Relaxed point defects in SrGeN2 (P21/c)

Each is one defect in a periodic cell, named by the atoms that it adds and removes. Nearby atoms may have rearranged, and its site needn't be the most stable one. Unless it was free, the lattice is the bulk crystal's, which may come from another functional.

One N vacancy (Ge12N23Sr12, charge +3), loosely relaxed in r2SCAN+rVV10:
47
Lattice="-8.0474 0 5.0399 2.1294 7.811 -5.1595 -3.7887 -7.811 -5.2791" pbc="T T T"
Sr -1.401 0.623 -8.83
Sr -4.04 -0.727 -7.04
Sr -2.482 3.115 -6.178
Ge -7.173 -1.144 -5.857
N -7.934 0.633 -5.87
N -2.049 0.61 -5.584
N -5.437 2.527 -5.568
N -8.281 -2.339 -4.986
N -5.556 -0.665 -4.963
Ge -6.363 1.086 -4.914
Ge -0.41 1.197 -4.686
Sr -5.161 -3.201 -4.391
Sr 0.818 4.646 -4.243
Sr -3.656 0.845 -3.589
N -3.053 -4.453 -3.262
N -8.953 -4.604 -3.246
Ge -8.256 -2.84 -3.215
N -6.583 1.255 -3.073
N -3.036 3.246 -3.128
Ge -2.268 5.016 -3.127
N -6.294 -6.307 -2.983
N -0.354 1.491 -2.888
Ge -2.345 -2.82 -2.786
N -3.216 -1.326 -2.379
Ge -7.381 2.704 -2.371
N -6.584 4.501 -2.369
N -3.38 6.282 -2.393
N -6.666 -3.225 -2.27
N -9.555 -1.761 -2.346
Ge -7.387 -5.034 -2.24
Ge -1.465 2.778 -2.16
N -0.706 4.552 -2.147
Sr -5.955 -0.809 -1.842
Sr -10.546 -4.699 -1.18
Sr -4.581 3.229 -0.947
Ge -9.137 -0.926 -0.828
N -7.715 2.582 -0.569
Ge -3.326 -1.059 -0.469
N -4.133 0.665 -0.453
N -1.575 2.493 -0.349
N -4.261 -2.489 0.188
N -7.636 -0.593 0.16
N -1.735 -0.598 0.416
Ge -2.527 1.176 0.469
Sr -7.057 -3.117 0.749
Sr -5.678 0.726 1.628
Sr -8.252 -0.723 3.35

One N vacancy (Ge12N23Sr12, charge -3), loosely relaxed in r2SCAN+rVV10:
47
Lattice="-8.0474 0 5.0399 2.1294 7.811 -5.1595 -3.7887 -7.811 -5.2791" pbc="T T T"
Sr -1.452 0.899 -8.836
Sr -4 -0.774 -7.159
Sr -2.473 3.186 -6.268
Ge -7.204 -1.072 -5.865
N -7.834 0.737 -5.719
N -5.03 2.374 -5.661
Ge -1.487 -1.086 -5.507
N -5.52 -0.642 -5.085
N -8.189 -2.419 -5.03
N -2.06 5.268 -5.019
Ge -6.174 1.151 -4.854
Ge -0.415 1.349 -4.595
Sr -5.327 -3.075 -4.455
Sr 0.888 4.512 -4.39
Sr -3.501 0.734 -3.648
N -3.588 -4.4 -3.471
Ge -2.359 -3.068 -3.198
N -3.058 3.293 -3.17
Ge -2.338 5.053 -3.198
N -6.612 -6.387 -3.102
Ge -8.294 -2.62 -3.148
N -5.927 1.533 -3.062
N -9.056 -4.385 -3.003
N -0.317 1.549 -2.646
N -2.985 -1.417 -2.493
N -9.115 -1.168 -2.384
N -3.429 6.347 -2.428
Ge -7.404 -4.929 -2.261
N -6.659 -3.151 -2.28
Ge -1.522 2.831 -2.156
N -0.746 4.612 -2.217
N -6.863 4.263 -2.13
Ge -7.396 2.343 -2.024
Sr -6.374 -0.546 -1.577
Sr -10.743 -4.668 -1.067
Sr -4.626 3.093 -1.113
Ge -3.301 -1.163 -0.689
N -4.18 0.507 -0.551
N -1.97 2.62 -0.385
N -6.807 2.142 -0.188
N -9.69 -2.86 0.124
N -1.724 -0.595 0.309
Ge -2.633 1.098 0.369
N -7.909 -0.543 0.451
Sr -7.341 -3.275 0.794
Sr -5.717 0.896 1.66
Sr -8.362 -0.886 3.129

One N vacancy (Ge12N23Sr12, charge +1), loosely relaxed in r2SCAN+rVV10:
47
Lattice="-8.0474 0 5.0399 2.1294 7.811 -5.1595 -3.7887 -7.811 -5.2791" pbc="T T T"
Sr -1.403 0.622 -8.7
Sr -4.012 -0.709 -6.983
Sr -2.387 3.163 -6.219
Ge -7.174 -1.144 -5.809
N -7.965 0.612 -5.778
N -5.457 2.509 -5.575
N -2.09 0.54 -5.541
N -8.185 -2.442 -4.976
N -5.564 -0.651 -4.903
Ge -6.375 1.099 -4.846
Ge -0.44 1.138 -4.757
Sr -5.167 -3.203 -4.36
Sr 0.827 4.635 -4.247
Sr -3.649 0.825 -3.547
N -3.011 -4.414 -3.368
Ge -2.184 -2.665 -3.297
N -8.979 -4.602 -3.207
Ge -8.275 -2.818 -3.16
N -3.035 3.277 -3.103
Ge -2.258 5.044 -3.113
N -6.323 -6.339 -3.01
N -6.551 1.353 -3.016
N -0.37 1.492 -2.933
N -3.192 -1.383 -2.427
Ge -7.422 2.842 -2.402
N -6.559 4.549 -2.449
N -3.312 6.343 -2.353
N -6.653 -3.262 -2.254
N -9.405 -1.616 -2.306
Ge -7.389 -5.051 -2.242
Ge -1.448 2.78 -2.175
N -0.686 4.561 -2.148
Sr -6.079 -0.774 -1.812
Sr -10.558 -4.716 -1.11
Sr -4.609 3.212 -1.009
Ge -3.313 -1.118 -0.572
N -7.811 2.61 -0.602
Ge -9.333 -1.204 -0.482
N -4.131 0.633 -0.491
N -1.59 2.486 -0.362
N -4.297 -2.469 0.205
N -7.656 -0.602 0.22
N -1.736 -0.626 0.384
Ge -2.527 1.133 0.436
Sr -7.024 -3.123 0.713
Sr -5.703 0.719 1.603
Sr -8.257 -0.73 3.326

One N vacancy (Ge12N23Sr12, charge -1), loosely relaxed in r2SCAN+rVV10:
47
Lattice="-8.0474 0 5.0399 2.1294 7.811 -5.1595 -3.7887 -7.811 -5.2791" pbc="T T T"
Sr -1.391 0.704 -8.83
Sr -4.066 -0.767 -7.18
Sr -2.637 3.215 -6.054
Ge -7.193 -1.114 -5.882
N -7.907 0.677 -5.836
N -5.18 2.402 -5.662
Ge -1.617 -1.166 -5.48
N -5.544 -0.655 -5.06
N -8.2 -2.384 -5.01
Ge -6.286 1.119 -4.945
N -1.89 -2.945 -4.828
Ge -0.535 1.287 -4.691
Sr 0.908 4.583 -4.4
Sr -5.021 -3.033 -4.319
Sr -3.628 0.724 -3.595
N -8.994 -4.463 -3.156
Ge -8.257 -2.669 -3.166
N -3.086 3.281 -3.155
Ge -2.374 5.07 -3.209
N -6.442 -6.355 -3.105
N -6.341 1.362 -3.117
Ge -2.244 -2.995 -3.025
N -3.056 -4.716 -2.759
N -0.307 1.601 -2.796
N -3.142 -1.479 -2.459
N -3.422 6.372 -2.433
Ge -7.376 -4.979 -2.315
N -6.62 -3.198 -2.318
N -9.182 -1.307 -2.339
N -0.744 4.625 -2.315
Ge -1.491 2.857 -2.192
N -6.578 4.436 -2.158
Ge -7.273 2.626 -2.142
Sr -6.401 -0.619 -1.562
Sr -10.643 -4.736 -1.244
Sr -4.517 3.223 -0.989
Ge -3.344 -1.1 -0.649
N -4.097 0.649 -0.611
N -7.008 2.158 -0.377
N -1.693 2.65 -0.348
N -4.383 -2.395 0.138
N -1.735 -0.6 0.292
N -8.002 -0.604 0.432
Ge -2.529 1.161 0.352
Sr -7.401 -3.166 0.728
Sr -5.763 0.866 1.518
Sr -8.276 -0.756 3.17

One N vacancy (Ge12N23Sr12, charge +2, atomic moments summing to 0.7 μB), loosely relaxed in r2SCAN+rVV10:
47
Lattice="-8.0474 0 5.0399 2.1294 7.811 -5.1595 -3.7887 -7.811 -5.2791" pbc="T T T"
Sr -1.381 0.575 -8.74
Sr -4.028 -0.715 -7.007
Sr -2.412 3.152 -6.209
Ge -7.178 -1.144 -5.83
N -7.951 0.624 -5.829
N -2.069 0.567 -5.562
N -5.441 2.515 -5.568
N -8.265 -2.364 -4.965
N -5.566 -0.66 -4.93
Ge -6.371 1.092 -4.882
Ge -0.428 1.161 -4.729
Sr -5.158 -3.2 -4.371
Sr 0.822 4.637 -4.251
Sr -3.656 0.84 -3.575
N -3.019 -4.424 -3.341
N -8.959 -4.61 -3.224
Ge -8.269 -2.836 -3.176
Ge -2.232 -2.718 -3.111
N -3.033 3.266 -3.127
Ge -2.261 5.034 -3.123
N -6.292 -6.318 -2.995
N -6.588 1.297 -3.048
N -0.358 1.494 -2.917
N -3.199 -1.352 -2.405
Ge -7.403 2.783 -2.399
N -6.563 4.522 -2.406
N -3.356 6.302 -2.368
N -6.657 -3.244 -2.26
N -9.483 -1.699 -2.314
Ge -7.381 -5.047 -2.237
Ge -1.455 2.78 -2.179
N -0.694 4.559 -2.156
Sr -6.025 -0.787 -1.811
Sr -10.555 -4.703 -1.136
Sr -4.569 3.233 -0.974
Ge -9.278 -1.12 -0.58
N -7.787 2.601 -0.601
Ge -3.315 -1.088 -0.527
N -4.131 0.646 -0.469
N -1.619 2.511 -0.368
N -4.28 -2.473 0.194
N -7.648 -0.593 0.197
N -1.733 -0.61 0.4
Ge -2.521 1.154 0.455
Sr -7.026 -3.122 0.727
Sr -5.692 0.719 1.623
Sr -8.253 -0.719 3.344

One N vacancy (Ge12N23Sr12, charge -2, atomic moments summing to 0.6 μB), loosely relaxed in r2SCAN+rVV10:
47
Lattice="-8.0474 0 5.0399 2.1294 7.811 -5.1595 -3.7887 -7.811 -5.2791" pbc="T T T"
Sr -1.422 0.779 -8.856
Sr -4.035 -0.782 -7.163
Sr -2.569 3.173 -6.136
Ge -7.182 -1.119 -5.884
N -7.863 0.68 -5.801
N -5.116 2.397 -5.661
Ge -1.531 -1.083 -5.515
N -5.524 -0.662 -5.071
N -8.187 -2.419 -5.033
Ge -6.232 1.123 -4.916
Ge -0.468 1.339 -4.62
Sr -5.115 -3.078 -4.354
Sr 0.87 4.548 -4.385
Sr -3.581 0.737 -3.609
N -3.313 -4.552 -3.152
Ge -8.265 -2.644 -3.171
Ge -2.344 5.046 -3.195
N -6.594 -6.398 -3.102
N -9.041 -4.407 -3.066
Ge -2.28 -2.998 -3.13
N -6.15 1.474 -3.11
N -3.07 3.276 -3.148
N -0.292 1.589 -2.694
N -3.053 -1.424 -2.488
N -9.098 -1.213 -2.373
N -3.428 6.345 -2.447
Ge -7.404 -4.95 -2.289
N -6.629 -3.184 -2.31
N -6.731 4.339 -2.156
N -0.748 4.61 -2.226
Ge -7.415 2.48 -2.098
Ge -1.508 2.838 -2.144
Sr -6.421 -0.547 -1.589
Sr -10.68 -4.718 -1.131
Sr -4.605 3.155 -1.054
Ge -3.317 -1.138 -0.679
N -4.152 0.564 -0.592
N -6.903 2.175 -0.277
N -1.83 2.632 -0.332
N -9.817 -2.856 0.133
N -4.199 -2.52 0.15
N -1.731 -0.589 0.301
Ge -2.602 1.124 0.365
N -7.945 -0.556 0.454
Sr -7.383 -3.207 0.76
Sr -5.737 0.885 1.595
Sr -8.313 -0.813 3.161

One N vacancy (Ge12N23Sr12, charge -4, atomic moments summing to 0.4 μB), loosely relaxed in r2SCAN+rVV10:
47
Lattice="-8.0474 0 5.0399 2.1294 7.811 -5.1595 -3.7887 -7.811 -5.2791" pbc="T T T"
Sr -1.43 0.895 -8.82
Sr -3.956 -0.762 -7.156
Sr -2.435 3.153 -6.264
Ge -7.191 -1.075 -5.869
N -7.84 0.727 -5.744
N -5.042 2.382 -5.656
Ge -1.502 -1.09 -5.479
N -5.507 -0.631 -5.098
N -8.178 -2.417 -5.035
Ge -6.192 1.158 -4.863
Ge -0.418 1.394 -4.606
Sr -5.319 -3.06 -4.426
Sr 0.817 4.418 -4.414
Sr -3.52 0.719 -3.652
N -3.559 -4.399 -3.509
Ge -2.315 -3.083 -3.212
Ge -8.321 -2.617 -3.155
N -3.071 3.292 -3.155
Ge -2.347 5.058 -3.205
N -6.625 -6.382 -3.109
N -6.018 1.499 -3.064
N -9.064 -4.389 -3.01
N -0.303 1.567 -2.635
N -2.977 -1.442 -2.5
N -9.098 -1.151 -2.364
N -3.43 6.349 -2.426
Ge -7.4 -4.916 -2.259
N -6.673 -3.136 -2.289
Ge -1.524 2.837 -2.159
N -6.786 4.285 -2.154
N -0.754 4.623 -2.227
Ge -7.432 2.383 -1.969
Sr -6.412 -0.515 -1.53
Sr -10.75 -4.673 -1.059
Sr -4.633 3.104 -1.107
Ge -3.31 -1.173 -0.697
N -4.145 0.515 -0.593
N -1.956 2.631 -0.378
N -6.723 2.037 -0.206
N -9.645 -2.894 0.11
N -4.303 -2.485 0.132
N -1.733 -0.611 0.329
Ge -2.624 1.099 0.361
N -7.941 -0.548 0.504
Sr -7.308 -3.231 0.757
Sr -5.706 0.889 1.671
Sr -8.355 -0.882 3.145

One Sr vacancy (Ge12N24Sr11, charge -2), loosely relaxed in r2SCAN+rVV10:
47
Lattice="-8.0474 0 5.0399 2.1294 7.811 -5.1595 -3.7887 -7.811 -5.2791" pbc="T T T"
Sr -3.72 -0.694 -7.185
Sr -2.514 2.989 -6.296
Ge -7.068 -1.122 -5.908
N -7.798 0.637 -5.938
N -2.066 0.568 -5.451
N -8.101 -2.444 -5.121
N -5.47 -0.614 -4.994
N -2.2 5.193 -5.007
N -2.035 -2.555 -4.937
Ge -6.303 1.141 -4.904
Ge -0.434 1.094 -4.647
Sr -5.023 -3.098 -4.418
Sr 0.794 4.56 -4.308
Sr -3.649 0.758 -3.528
Ge -8.257 -2.681 -3.288
N -9.104 -4.424 -3.176
Ge -2.285 4.986 -3.163
N -3.072 -4.494 -3.122
Ge -2.257 -2.768 -3.103
N -6.271 1.509 -3.071
N -3.071 3.229 -3.066
N -6.707 -6.431 -3.023
N -0.432 1.432 -2.817
N -9.085 -1.264 -2.483
N -6.627 -3.246 -2.421
N -3.295 -1.422 -2.403
N -3.326 6.305 -2.447
Ge -7.493 -4.948 -2.291
Ge -7.444 2.722 -2.336
N -6.63 4.525 -2.235
N -0.707 4.534 -2.187
Ge -1.498 2.764 -2.116
Sr -6.263 -0.682 -1.866
Sr -4.643 3.134 -1.001
Sr -10.641 -4.782 -0.943
Ge -3.447 -1.163 -0.569
Ge -9.231 -1.119 -0.649
N -7.513 -5.244 -0.468
N -4.193 0.604 -0.496
N -7.589 2.43 -0.501
N -1.704 2.507 -0.301
N -7.633 -0.618 0.286
N -1.889 -0.724 0.419
Ge -2.555 1.07 0.475
Sr -7.199 -3.128 0.821
Sr -5.682 0.762 1.663
Sr -8.224 -0.726 3.595

One Sr vacancy (Ge12N24Sr11, charge -1, atomic moments summing to 0.7 μB), loosely relaxed in r2SCAN+rVV10:
47
Lattice="-8.0474 0 5.0399 2.1294 7.811 -5.1595 -3.7887 -7.811 -5.2791" pbc="T T T"
Sr -3.837 -0.681 -7.154
Sr -2.488 3.04 -6.274
Ge -7.064 -1.103 -5.924
N -7.792 0.652 -5.942
N -5.354 2.564 -5.591
N -2.041 0.585 -5.546
N -8.129 -2.402 -5.133
N -5.48 -0.615 -4.984
N -2.101 -2.553 -4.926
Ge -6.307 1.143 -4.887
Ge -0.414 1.102 -4.685
Sr -4.991 -3.091 -4.425
Sr 0.806 4.598 -4.296
Sr -3.607 0.761 -3.56
Ge -8.193 -2.723 -3.337
Ge -2.278 4.989 -3.17
N -3.066 -4.506 -3.115
N -9.103 -4.396 -3.128
Ge -2.258 -2.78 -3.079
N -6.299 1.467 -3.052
N -3.065 3.233 -3.094
N -6.772 -6.415 -3.042
N -0.474 1.397 -2.849
N -3.326 6.308 -2.455
N -6.617 -3.224 -2.403
N -9.332 -1.551 -2.439
N -3.288 -1.422 -2.398
Ge -7.435 2.721 -2.329
Ge -7.483 -4.94 -2.242
N -6.615 4.526 -2.248
N -0.706 4.53 -2.194
Ge -1.496 2.762 -2.137
Sr -6.1 -0.7 -1.822
Sr -4.628 3.138 -1.027
Sr -10.669 -4.794 -0.919
Ge -9.276 -1.127 -0.597
Ge -3.402 -1.148 -0.561
N -4.172 0.611 -0.51
N -7.556 2.453 -0.487
N -1.706 2.529 -0.314
N -4.319 -2.582 0.153
N -7.638 -0.628 0.207
N -1.863 -0.688 0.437
Ge -2.549 1.097 0.47
Sr -7.18 -3.117 0.839
Sr -5.664 0.77 1.658
Sr -8.222 -0.723 3.586

One Ge vacancy (Ge11N24Sr12, charge -4), loosely relaxed in r2SCAN+rVV10:
47
Lattice="-8.0474 0 5.0399 2.1294 7.811 -5.1595 -3.7887 -7.811 -5.2791" pbc="T T T"
Sr -1.495 0.663 -9.046
Sr -4.049 -0.763 -6.961
Sr -2.386 3.077 -6.264
N -7.818 0.71 -5.852
Ge -7.137 -1.106 -5.84
N -2.104 0.539 -5.555
N -5.239 2.471 -5.608
N -8.164 -2.422 -5.099
N -1.937 -2.536 -4.906
N -5.552 -0.62 -4.869
Ge -6.298 1.162 -4.831
Ge -0.481 1.13 -4.723
Sr 0.949 4.751 -4.511
Sr -4.429 -2.928 -4.022
Sr -3.677 0.908 -3.572
Ge -8.121 -2.766 -3.292
N -8.961 -4.504 -3.154
N -3.122 -4.886 -3.148
Ge -2.216 4.979 -3.119
N -6.358 -6.404 -2.971
N -6.286 1.558 -3.025
N -0.615 1.304 -2.86
N -3.055 3.285 -2.948
N -8.945 -1.283 -2.56
Sr -1.23 -1.237 -2.539
N -6.542 -3.279 -2.381
Ge -7.445 2.944 -2.37
Ge -7.331 -5.016 -2.274
N -3.695 -1.246 -2.323
N -0.56 4.456 -2.289
N -2.942 6.463 -2.339
Ge -1.438 2.747 -2.072
N -6.359 4.409 -2.089
Sr -6.24 -0.658 -1.883
Sr -10.524 -4.567 -1.035
Sr -4.63 3.129 -0.918
Ge -9.242 -1.159 -0.725
Ge -3.595 -1.073 -0.525
N -7.722 2.553 -0.475
N -4.319 0.707 -0.213
N -1.598 2.524 -0.243
N -4.401 -2.554 0.232
N -7.654 -0.577 0.242
N -1.891 -0.635 0.272
Ge -2.613 1.138 0.476
Sr -7.253 -3.201 0.844
Sr -5.922 0.74 1.805

One Ge vacancy (Ge11N24Sr12, charge -3, atomic moments summing to 0.7 μB), loosely relaxed in r2SCAN+rVV10:
47
Lattice="-8.0474 0 5.0399 2.1294 7.811 -5.1595 -3.7887 -7.811 -5.2791" pbc="T T T"
Sr -1.499 0.648 -9.04
Sr -4.051 -0.745 -6.976
Sr -2.406 3.122 -6.232
Ge -7.158 -1.105 -5.846
N -7.825 0.716 -5.833
N -2.103 0.554 -5.591
N -5.237 2.469 -5.608
N -5.381 -5.268 -5.523
N -8.185 -2.426 -5.109
N -1.929 -2.548 -4.874
N -5.564 -0.628 -4.88
Ge -6.289 1.155 -4.836
Ge -0.496 1.116 -4.728
Sr 0.923 4.75 -4.449
Sr -4.473 -2.887 -4.067
Sr -3.671 0.895 -3.576
Ge -8.132 -2.767 -3.297
N -8.95 -4.515 -3.167
N -3.041 -4.825 -3.15
Ge -2.233 4.993 -3.112
N -6.311 -6.381 -2.975
N -6.278 1.506 -3.015
N -3.06 3.29 -2.958
N -0.634 1.305 -2.87
N -8.987 -1.303 -2.566
Sr -1.214 -1.209 -2.498
N -6.55 -3.276 -2.377
Ge -7.324 -5.023 -2.277
N -3.681 -1.273 -2.325
Ge -7.386 2.839 -2.309
N -0.576 4.468 -2.286
N -2.982 6.468 -2.345
Ge -1.441 2.754 -2.074
N -6.392 4.387 -2.112
Sr -6.225 -0.693 -1.869
Sr -10.512 -4.557 -1.056
Sr -4.6 3.129 -0.907
Ge -9.267 -1.172 -0.727
Ge -3.585 -1.066 -0.527
N -7.714 2.545 -0.456
N -4.297 0.715 -0.213
N -4.4 -2.538 0.237
N -7.674 -0.583 0.231
N -1.875 -0.63 0.268
Ge -2.591 1.146 0.476
Sr -7.247 -3.179 0.797
Sr -5.929 0.743 1.788

One interstitial N atom (Ge12N25Sr12, charge +1), loosely relaxed in r2SCAN+rVV10:
49
Lattice="-8.0474 0 5.0399 2.1294 7.811 -5.1595 -3.7887 -7.811 -5.2791" pbc="T T T"
N -0.936 2.527 -7.892
Sr -3.853 -0.758 -7.144
Ge -7.119 -1.073 -6.033
Sr -2.759 2.97 -6.02
N -2.019 0.575 -5.512
N -5.483 -0.577 -5.204
N -8.248 -2.203 -5.088
Ge -6.272 1.158 -5.058
N -2.028 5.228 -5.08
N -2.223 -2.617 -4.877
Ge -0.382 1.047 -4.675
Sr -5.113 -2.997 -4.599
Sr 0.807 4.526 -4.409
Sr -9.291 0.315 -3.952
Sr -3.683 0.741 -3.54
N -8.942 -4.472 -3.375
Ge -8.226 -2.695 -3.294
N -6.375 1.23 -3.197
N -3.052 3.227 -3.189
Ge -2.271 5.003 -3.247
N -3.529 -4.162 -3.062
N -6.458 -6.365 -3.009
Ge -2.24 -2.714 -3.048
N -0.333 1.527 -2.89
N -3.422 6.252 -2.536
Ge -7.39 -4.928 -2.387
N -6.599 -3.174 -2.447
N -9.319 -1.546 -2.382
N -2.914 -1.216 -2.33
N -6.686 4.348 -2.278
N -0.722 4.554 -2.256
Ge -7.164 2.528 -2.199
Ge -1.479 2.776 -2.199
Sr -6.125 -0.763 -1.624
Sr -10.506 -4.599 -1.339
N -9.975 -7.099 -0.863
Sr -4.453 3.24 -0.888
Ge -9.333 -1.204 -0.572
N -7.552 -5.173 -0.546
Ge -3.271 -1.089 -0.532
N -4.11 0.617 -0.458
N -7.169 2.155 -0.418
N -1.705 2.577 -0.374
N -7.751 -0.752 0.364
N -1.704 -0.605 0.424
Ge -2.499 1.151 0.464
Sr -7.231 -3.173 0.875
Sr -5.664 0.809 1.582
Sr -8.265 -0.724 3.262

One interstitial N atom (Ge12N25Sr12, charge +3), loosely relaxed in r2SCAN+rVV10:
49
Lattice="-8.0474 0 5.0399 2.1294 7.811 -5.1595 -3.7887 -7.811 -5.2791" pbc="T T T"
Sr -3.857 -0.771 -6.972
Sr -2.493 3.056 -6.256
Ge -7.109 -0.998 -5.939
N -2.043 0.569 -5.544
N -5.101 -5.538 -5.41
N -8.238 -2.166 -5.055
N -5.507 -0.454 -5.043
Ge -6.318 1.259 -5.012
N -2.333 -2.443 -4.851
N -2.155 5.199 -4.874
N -4.043 -4.969 -4.767
Ge -0.448 1.092 -4.688
N 0.369 7.088 -4.748
Sr -5.022 -2.737 -4.476
Sr 0.791 4.608 -4.25
Sr -9.241 0.284 -3.816
N -3.818 -5.034 -3.518
N -8.843 -4.531 -3.46
Sr -3.608 0.772 -3.512
Ge -8.169 -2.749 -3.31
N -6.64 1.31 -3.156
Ge -2.276 -2.666 -3.088
Ge -2.264 4.966 -3.036
N -6.556 -6.498 -2.9
N -0.34 1.456 -2.874
N -3 3.183 -2.844
N -6.534 -3.233 -2.463
N -6.694 4.461 -2.375
N -3.375 6.276 -2.416
Ge -7.354 -4.969 -2.343
N -9.324 -1.7 -2.341
N -3.417 -1.538 -2.295
Ge -7.283 2.696 -2.253
Ge -1.33 2.758 -2.095
N -0.68 4.536 -2.062
Sr -6.104 -0.764 -1.748
Sr -10.237 -4.382 -1.325
N -9.996 -7.056 -0.818
Sr -4.569 3.285 -0.832
Ge -9.288 -1.165 -0.582
N -7.579 -5.082 -0.491
Ge -3.392 -1.198 -0.46
N -4.065 0.633 -0.475
N -7.746 2.529 -0.536
N -7.675 -0.641 0.276
Ge -2.553 0.981 0.617
Sr -7.039 -3.068 0.81
Sr -5.675 0.754 1.663
Sr -8.196 -0.733 3.361

One interstitial N atom (Ge12N25Sr12, charge -1), loosely relaxed in r2SCAN+rVV10:
49
Lattice="-8.0474 0 5.0399 2.1294 7.811 -5.1595 -3.7887 -7.811 -5.2791" pbc="T T T"
Sr -1.569 0.687 -8.584
Sr -4.192 -0.73 -6.705
Sr -2.372 3.336 -6.102
N -1.918 0.568 -5.741
Ge -7.265 -1.203 -5.62
N -5.114 1.989 -5.627
N -8.016 0.572 -5.533
N 0.202 2.841 -5.48
N -2.529 -2.49 -5.07
N -8.077 -2.716 -4.976
Ge -6.38 1.015 -4.674
Ge -0.444 1.285 -4.741
N -5.71 -0.76 -4.616
Sr -5.137 -3.176 -4.286
Sr 0.946 4.872 -4.245
Sr -3.511 0.725 -3.539
N -6.388 -6.561 -3.171
N -3.11 -4.599 -3.173
Ge -2.361 -2.799 -3.249
Ge -8.208 -2.987 -3.136
N -3.207 3.418 -3.06
Ge -2.384 5.156 -3.119
N -8.979 -4.725 -3.007
N -0.947 1.389 -2.96
N -6.346 1.523 -2.879
N -9.212 -1.57 -2.547
N -3.5 -1.613 -2.429
N -6.679 4.561 -2.448
Ge -7.489 2.838 -2.262
N -0.736 4.597 -2.339
Ge -7.301 -5.249 -2.228
N -6.607 -3.47 -2.202
Ge -1.596 2.895 -2.196
N -3.202 6.491 -2.167
Sr -6.18 -0.874 -1.707
Sr -10.738 -4.805 -1.08
Sr -4.745 3.078 -1.061
Ge -9.382 -1.254 -0.716
Ge -3.318 -1.104 -0.672
N -3.985 0.7 -0.714
N -1.541 2.6 -0.372
N -1.636 -0.616 0.072
Ge -2.413 1.13 0.244
N -4.494 -2.205 0.251
N -7.847 -1.305 0.33
N -7.192 -0.01 0.365
Sr -7.255 -3.58 0.7
Sr -5.261 0.654 1.528
Sr -8.059 -0.774 2.954

One interstitial N atom (Ge12N25Sr12, charge -3), loosely relaxed in r2SCAN+rVV10:
49
Lattice="-8.0474 0 5.0399 2.1294 7.811 -5.1595 -3.7887 -7.811 -5.2791" pbc="T T T"
Sr -1.502 0.812 -8.578
Sr -4.132 -0.603 -6.874
Sr -2.505 3.256 -6.206
N -1.99 0.823 -5.943
Ge -7.283 -1.074 -5.752
N -5.076 2.171 -5.597
N -8.146 -2.558 -5.062
N -3.078 -1.629 -4.923
Ge -0.496 1.11 -4.928
Ge -6.416 1.19 -4.778
N -5.82 -0.621 -4.676
Sr -5.165 -3.104 -4.406
Sr 0.879 4.773 -4.286
Sr -3.481 0.639 -3.821
Ge -2.266 -2.675 -3.471
Ge -8.252 -2.822 -3.209
N -6.277 -6.226 -3.05
N -8.998 -4.605 -3.104
N -3.136 -4.388 -3.123
Ge -2.287 5.077 -3.081
N -0.668 1.36 -3.048
N -6.569 1.539 -2.973
N -3.117 3.331 -3.045
N -9.314 -1.497 -2.546
N -6.656 -3.249 -2.27
N -3.112 -1.343 -2.301
N -0.685 4.525 -2.261
N -3.168 6.504 -2.3
Ge -7.389 -5.049 -2.185
Ge -1.513 2.763 -2.236
Ge -7.47 2.988 -2.25
N -6.606 4.644 -2.221
Sr -6.145 -0.684 -1.855
Sr -10.706 -4.561 -1.064
Sr -4.703 3.108 -1.054
Ge -9.385 -1.456 -0.662
N -10.156 -7.094 -0.609
Ge -3.362 -1.081 -0.515
N -4.215 0.65 -0.369
N -1.622 2.511 -0.407
N -7.534 2.58 -0.424
N -9.173 -3.208 0.062
N -7.758 -0.613 0.149
N -4.328 -2.433 0.256
N -1.779 -0.56 0.437
Ge -2.566 1.187 0.446
Sr -7.036 -3.14 0.807
Sr -5.9 0.804 1.603
Sr -8.453 -0.731 3.319

One interstitial N atom (Ge12N25Sr12, charge +2, atomic moments summing to 0.7 μB), loosely relaxed in r2SCAN+rVV10:
49
Lattice="-8.0474 0 5.0399 2.1294 7.811 -5.1595 -3.7887 -7.811 -5.2791" pbc="T T T"
N -0.991 2.513 -7.857
Sr -3.843 -0.745 -7.146
Ge -7.113 -1.064 -6.029
Sr -2.774 2.984 -5.93
N -2.026 0.567 -5.504
N -5.478 -0.551 -5.209
N -8.262 -2.151 -5.06
Ge -6.274 1.178 -5.097
N -2.222 -2.648 -4.878
Ge -0.394 1.031 -4.655
Sr -5.07 -2.948 -4.617
Sr 0.812 4.548 -4.397
Sr -9.267 0.276 -3.972
Sr -3.708 0.746 -3.513
N -8.912 -4.474 -3.389
Ge -8.204 -2.703 -3.29
N -6.471 1.227 -3.229
N -3.046 3.226 -3.176
Ge -2.275 5.011 -3.227
N -3.56 -4.241 -3.057
Ge -2.208 -2.688 -3.069
N -6.467 -6.392 -3.03
N -0.342 1.519 -2.883
N -6.558 -3.191 -2.476
N -3.453 6.229 -2.513
Ge -7.359 -4.938 -2.4
N -9.314 -1.57 -2.372
N -3.033 -1.296 -2.345
N -6.713 4.344 -2.276
N -0.721 4.563 -2.253
Ge -7.106 2.522 -2.169
Ge -1.471 2.784 -2.188
Sr -6.13 -0.786 -1.638
Sr -10.491 -4.604 -1.378
N -9.97 -7.092 -0.888
Sr -4.39 3.304 -0.857
N -7.537 -5.158 -0.552
Ge -9.334 -1.212 -0.574
Ge -3.289 -1.086 -0.528
N -4.092 0.639 -0.512
N -7.215 2.175 -0.415
N -1.671 2.594 -0.356
N -4.201 -2.553 0.1
N -7.758 -0.758 0.369
N -1.703 -0.607 0.384
Ge -2.484 1.156 0.441
Sr -7.221 -3.165 0.884
Sr -5.626 0.789 1.564
Sr -8.233 -0.715 3.266
